Relaxed crystal structures

LuZn12 (I4/mmm), relaxed in r2SCAN:
{"group": "I4/mmm", "cell": {"a": 8.699, "c": 5.113}, "sites": [["Lu", "2a", 0, 0, 0], ["Zn", "8f", 0.25, 0.25, 0.25], ["Zn", "8i", 0.3534, 0, 0], ["Zn", "8j", 0.284, 0.5, 0]]}

PdBe12 (I4/mmm), relaxed in r2SCAN:
{"group": "I4/mmm", "cell": {"a": 7.254, "c": 4.185}, "sites": [["Pd", "2a", 0, 0, 0], ["Be", "8f", 0.25, 0.25, 0.25], ["Be", "8i", 0.3488, 0, 0], ["Be", "8j", 0.2756, 0.5, 0]]}

MgZn12 (I4/mmm), relaxed in r2SCAN:
{"group": "I4/mmm", "cell": {"a": 8.723, "c": 5.124}, "sites": [["Mg", "2a", 0, 0, 0], ["Zn", "8f", 0.25, 0.25, 0.25], ["Zn", "8i", 0.3513, 0, 0], ["Zn", "8j", 0.2819, 0.5, 0]]}

CdZn12 (I4/mmm), relaxed in r2SCAN:
{"group": "I4/mmm", "cell": {"a": 8.703, "c": 5.254}, "sites": [["Cd", "2a", 0, 0, 0], ["Zn", "8f", 0.25, 0.25, 0.25], ["Zn", "8i", 0.3496, 0, 0], ["Zn", "8j", 0.2753, 0.5, 0]]}

CaZn12 (I4/mmm), relaxed in r2SCAN:
{"group": "I4/mmm", "cell": {"a": 8.858, "c": 5.088}, "sites": [["Ca", "2a", 0, 0, 0], ["Zn", "8f", 0.25, 0.25, 0.25], ["Zn", "8i", 0.355, 0, 0], ["Zn", "8j", 0.278, 0.5, 0]]}

LiZn12 (I4/mmm), relaxed in r2SCAN:
{"group": "I4/mmm", "cell": {"a": 8.707, "c": 5.138}, "sites": [["Li", "2a", 0, 0, 0], ["Zn", "8f", 0.25, 0.25, 0.25], ["Zn", "8i", 0.3498, 0, 0], ["Zn", "8j", 0.2819, 0.5, 0]]}

MgZn12 (R-3), relaxed in r2SCAN:
{"group": "R-3", "cell": {"a": 10.043, "c": 6.571}, "sites": [["Mg", "3a", 0, 0, 0], ["Zn", "18f", 0.2344, 0.315, -0.006], ["Zn", "18f", 0.5366, 0.3861, 0.9959]]}

MgZn12 (P6/mmm), relaxed in r2SCAN:
{"group": "P6/mmm", "cell": {"a": 5.097, "c": 8.718}, "sites": [["Mg", "1a", 0, 0, 0], ["Zn", "2c", "1/3", "2/3", 0], ["Zn", "2d", "1/3", "2/3", 0.5], ["Zn", "2e", 0, 0, 0.3514], ["Zn", "6i", 0.5, 0, 0.2462]]}

MgZn12 (C2/m), relaxed in r2SCAN:
{"group": "C2/m", "cell": {"a": 8.624, "b": 5.033, "c": 9.066, "beta": 95.68}, "sites": [["Mg", "2a", 0, 0, 0], ["Zn", "4i", 0.3327, 0, -0.0001], ["Zn", "4i", 0.3305, 0, 0.5024], ["Zn", "4i", 0.0356, 0, 0.3642], ["Zn", "4i", 0.5216, 0, 0.2394], ["Zn", "8j", 0.274, 0.2516, 0.2448]]}
